Relaxed structures: P63mc AlN(11-20) on F-43m BN(110)

2 cells of AlN(11-20) on 6 of BN(110), with [0001] along [1-10]; the film is strained by +2.7% and +0.8% in the plane and −0.7% along its normal. The learned potential PET-MAD placed the film on the substrate, for up to three pairs of terminations. DFT then relaxed up to 6 Å on each side of the interface, with the rest of the substrate held and the rest of the film rigid, and the same atoms of each slab alone.

The strained slab of P63mc AlN(11-20) alone (48 Al and 48 N atoms), relaxed in r2SCAN+rVV10:
96
Lattice="5.1061 0 0 0 10.8317 0 0 0 30.24" pbc="T T F"
N 5.014 0.742 6.692
N 2.462 2.5 6.692
N 5.014 6.158 6.692
N 2.462 7.916 6.692
Al 1.681 0.891 6.857
Al 4.235 2.351 6.857
Al 1.681 6.307 6.857
Al 4.235 7.766 6.857
Al 1.793 3.441 8.142
Al 4.346 5.217 8.142
Al 1.793 8.857 8.142
Al 4.347 10.633 8.142
N 4.973 3.435 8.181
N 2.42 5.223 8.181
N 4.973 8.85 8.181
N 2.42 10.639 8.181
Al 1.782 0.725 9.746
N 4.957 0.717 9.731
N 2.405 2.525 9.731
Al 4.335 2.518 9.746
Al 1.782 6.14 9.746
N 4.958 6.133 9.731
N 2.404 7.941 9.731
Al 4.335 7.933 9.746
Al 1.781 3.429 11.268
N 4.962 3.434 11.273
N 2.409 5.224 11.274
Al 4.335 5.229 11.268
Al 1.781 8.845 11.268
N 4.962 8.85 11.273
N 2.409 10.64 11.273
Al 4.335 10.645 11.268
Al 1.781 0.722 12.811
N 4.96 0.725 12.811
N 2.406 2.518 12.811
Al 4.333 2.521 12.811
Al 1.781 6.138 12.811
N 4.96 6.141 12.811
N 2.406 7.933 12.811
Al 4.333 7.936 12.811
Al 1.781 3.43 14.35
N 4.96 3.433 14.35
N 2.406 5.226 14.351
Al 4.333 5.229 14.35
Al 1.781 8.846 14.35
N 4.96 8.849 14.35
N 2.406 10.642 14.351
Al 4.333 10.644 14.35
Al 1.781 0.722 15.89
N 4.96 0.725 15.89
N 2.406 2.518 15.89
Al 4.333 2.521 15.89
Al 1.781 6.138 15.89
N 4.96 6.141 15.89
N 2.406 7.933 15.89
Al 4.333 7.936 15.89
Al 1.781 3.43 17.43
N 4.96 3.433 17.429
N 2.406 5.226 17.43
Al 4.333 5.229 17.43
Al 1.781 8.846 17.43
N 4.96 8.849 17.429
N 2.406 10.642 17.43
Al 4.333 10.644 17.43
Al 1.78 0.724 18.964
N 4.962 0.726 18.966
N 2.409 2.516 18.966
Al 4.333 2.519 18.964
Al 1.78 6.14 18.964
N 4.962 6.141 18.966
N 2.409 7.932 18.966
Al 4.333 7.935 18.964
Al 1.782 3.433 20.485
N 4.959 3.424 20.504
N 2.404 5.234 20.503
Al 4.334 5.225 20.486
Al 1.782 8.848 20.485
N 4.959 8.84 20.504
N 2.404 10.65 20.503
Al 4.334 10.641 20.486
Al 1.792 0.735 22.089
N 4.972 0.727 22.057
N 2.418 2.515 22.057
Al 4.344 2.508 22.091
N 4.972 6.143 22.057
Al 1.792 6.151 22.089
N 2.418 7.931 22.057
Al 4.344 7.924 22.091
Al 1.68 3.602 23.371
Al 4.233 5.054 23.371
Al 1.68 9.018 23.371
Al 4.233 10.47 23.371
N 5.017 3.451 23.534
N 2.464 5.206 23.533
N 5.017 8.866 23.534
N 2.464 10.622 23.533
